Relaxed structures: I4/mmm Ca4Sb2O(001) on Fd-3m Ge(111)

3 cells of Ca4Sb2O(001) on 5 of Ge(111), with [1-10] along [1-21]; the film is strained by +4.7% and +0.8% in the plane and −1.3% along its normal. The learned potential PET-MAD placed the film on the substrate, for up to three pairs of terminations. DFT then relaxed up to 6 Å on each side of the interface, with the rest of the substrate held and the rest of the film rigid, and the same atoms of each slab alone.

The interface (36 Ca, 70 Ge, 5 H, 9 O and 18 Sb atoms), relaxed in r2SCAN+rVV10:
138
Lattice="0 6.9296 0 -10.002 -3.4648 0 0 0 60.48" pbc="T T F"
H -7.991 -2.309 7.503
H -9.992 1.156 7.503
H -5.991 1.156 7.503
H -1.99 1.156 7.503
H -3.99 4.621 7.503
Ge -7.993 -2.308 9.045
Ge -9.993 1.157 9.045
Ge -5.992 1.157 9.045
Ge -1.992 1.157 9.045
Ge -3.992 4.622 9.045
Ge -9.994 -1.153 9.824
Ge -5.993 -1.153 9.824
Ge -7.994 2.312 9.824
Ge -3.993 2.312 9.824
Ge -1.992 5.776 9.824
Ge -9.995 -1.154 12.269
Ge -5.994 -1.154 12.269
Ge -7.994 2.31 12.269
Ge -3.993 2.311 12.269
Ge -1.993 5.775 12.269
Ge -7.995 0 13.091
Ge -3.994 0 13.091
Ge -9.995 3.465 13.091
Ge -5.994 3.465 13.091
Ge -1.993 3.465 13.091
Ge -8.002 0 15.54
Ge -4.001 0 15.54
Ge 0 0 15.54
Ge -6.001 3.465 15.54
Ge -2 3.465 15.54
Ge -8.002 -2.31 16.357
Ge -6.001 1.155 16.357
Ge -2 1.155 16.357
Ge -4.001 4.62 16.357
Ge 0 4.62 16.357
Ge -8.002 -2.31 18.807
Ge -6.001 1.155 18.807
Ge -2 1.155 18.807
Ge -4.001 4.62 18.807
Ge 0 4.62 18.807
Ge -6.001 -1.155 19.623
Ge -8.002 2.31 19.623
Ge -4.001 2.31 19.623
Ge 0 2.31 19.623
Ge -2 5.775 19.623
Ge -6.001 -1.155 22.073
Ge -8.002 2.31 22.073
Ge -4.001 2.31 22.073
Ge 0 2.31 22.073
Ge -2 5.775 22.073
Ge -8.002 0 22.89
Ge -4.001 0 22.89
Ge 0 0 22.89
Ge -6.001 3.465 22.89
Ge -2 3.465 22.89
Ge -8.004 0.02 25.333
Ge -4.009 -0.006 25.345
Ge -0.013 0.022 25.334
Ge -6 3.454 25.351
Ge -2.02 3.46 25.353
Ge -7.991 -2.293 26.1
Ge -0.022 4.638 26.099
Ge -5.989 1.143 26.178
Ge -2.027 1.148 26.174
Ge -4.014 4.631 26.204
Ge -8.064 -2.38 28.518
Ge -9.971 1.089 28.515
Ge -1.935 1.149 28.64
Ge -6.09 1.152 28.65
Ge -4.008 4.615 28.72
Ge -9.938 -1.158 29.445
Ge -6.153 -1.182 29.474
Ge -8.093 2.305 29.453
Ge -4.007 2.255 29.466
Ge -1.874 5.75 29.473
Ca -3.966 -1.064 31.705
Ca -7.323 2.399 32.163
Ca -0.649 2.399 32.17
Sb -3.985 2.37 32.282
Sb -7.228 -1.076 32.382
Sb -0.716 5.856 32.421
Ca -8.983 -2.806 34.632
Ca -5.629 0.619 34.602
Ca -2.332 0.618 34.608
Ca -8.985 0.663 34.63
O -7.314 2.39 34.633
O -0.646 2.39 34.634
Ca -5.629 4.154 34.605
Ca -2.332 4.157 34.609
O -3.983 -1.08 34.797
Sb -7.315 -1.076 36.795
Sb -3.981 2.389 36.795
Sb -0.647 5.853 36.795
Ca -3.982 -1.076 37.203
Ca -7.316 2.388 37.203
Ca -0.648 2.388 37.203
Ca -7.316 -1.075 39.967
Ca -3.982 2.39 39.967
Ca -0.648 5.855 39.967
Sb -3.983 -1.076 40.375
Sb -7.317 2.389 40.375
Sb -0.649 2.389 40.375
Ca -8.982 -2.809 42.598
O -7.316 -1.075 42.597
Ca -8.984 0.656 42.596
Ca -5.648 0.656 42.598
Ca -2.316 0.656 42.596
O -3.982 2.39 42.597
Ca -5.65 4.121 42.596
Ca -2.314 4.121 42.598
O -0.648 5.855 42.597
Sb -3.981 -1.076 44.819
Sb -7.315 2.389 44.819
Sb -0.647 2.389 44.819
Ca -7.316 -1.076 45.227
Ca -3.982 2.388 45.227
Ca -0.648 5.853 45.227
Ca -3.982 -1.075 47.991
Ca -7.316 2.39 47.991
Ca -0.648 2.39 47.991
Sb -7.317 -1.076 48.399
Sb -3.983 2.389 48.399
Sb -0.649 5.853 48.399
Ca -8.983 -2.812 50.613
Ca -8.982 0.654 50.613
Ca -5.649 0.652 50.613
Ca -2.313 0.654 50.613
Ca -5.647 4.119 50.613
Ca -2.315 4.117 50.613
O -3.982 -1.076 50.664
O -7.315 2.388 50.664
O -0.647 2.388 50.664
Sb -7.317 -1.075 52.847
Sb -3.983 2.39 52.847
Sb -0.649 5.854 52.847
Ca -3.98 -1.077 53.075
Ca -7.314 2.388 53.075
Ca -0.646 2.388 53.075

The strained slab of I4/mmm Ca4Sb2O(001) alone (36 Ca, 9 O and 18 Sb atoms), relaxed in r2SCAN+rVV10:
63
Lattice="0 6.9296 0 -10.002 -3.4648 0 0 0 34.56" pbc="T T F"
Ca -3.999 -1.077 6.8
Ca -7.331 2.396 6.796
Ca -0.662 2.398 6.798
Sb -7.339 -1.073 7.028
Sb -4.001 2.397 7.026
Sb -0.667 5.857 7.026
O -4.002 -1.072 9.212
O -7.336 2.394 9.211
O -0.669 2.395 9.213
Ca -9.003 -2.806 9.266
Ca -8.999 0.66 9.268
Ca -5.667 0.663 9.264
Ca -2.333 0.661 9.262
Ca -5.667 4.128 9.267
Ca -2.333 4.123 9.268
Sb -7.336 -1.07 11.483
Sb -4.002 2.395 11.483
Sb -0.668 5.859 11.483
Ca -4.003 -1.07 11.891
Ca -7.337 2.394 11.891
Ca -0.669 2.394 11.891
Ca -7.337 -1.069 14.655
Ca -4.003 2.396 14.655
Ca -0.669 5.861 14.655
Sb -4.003 -1.07 15.063
Sb -7.338 2.395 15.063
Sb -0.669 2.395 15.063
Ca -9.003 -2.803 17.286
O -7.337 -1.069 17.285
Ca -9.004 0.662 17.284
Ca -5.669 0.662 17.286
Ca -2.336 0.662 17.284
O -4.003 2.396 17.285
Ca -5.67 4.127 17.284
Ca -2.335 4.127 17.286
O -0.669 5.861 17.285
Sb -4.002 -1.07 19.507
Sb -7.336 2.395 19.507
Sb -0.668 2.395 19.507
Ca -7.337 -1.07 19.915
Ca -4.003 2.394 19.915
Ca -0.669 5.859 19.915
Ca -4.003 -1.069 22.679
Ca -7.337 2.396 22.679
Ca -0.669 2.396 22.679
Sb -7.338 -1.07 23.087
Sb -4.003 2.395 23.087
Sb -0.669 5.859 23.087
Ca -9.004 -2.806 25.301
Ca -9.002 0.66 25.302
Ca -5.67 0.658 25.301
Ca -2.334 0.66 25.302
Ca -5.668 4.125 25.302
Ca -2.336 4.123 25.301
O -4.002 -1.07 25.353
O -7.336 2.394 25.353
O -0.668 2.394 25.353
Sb -7.338 -1.069 27.535
Sb -4.003 2.396 27.535
Sb -0.669 5.86 27.535
Ca -4 -1.071 27.764
Ca -7.334 2.394 27.764
Ca -0.666 2.394 27.764
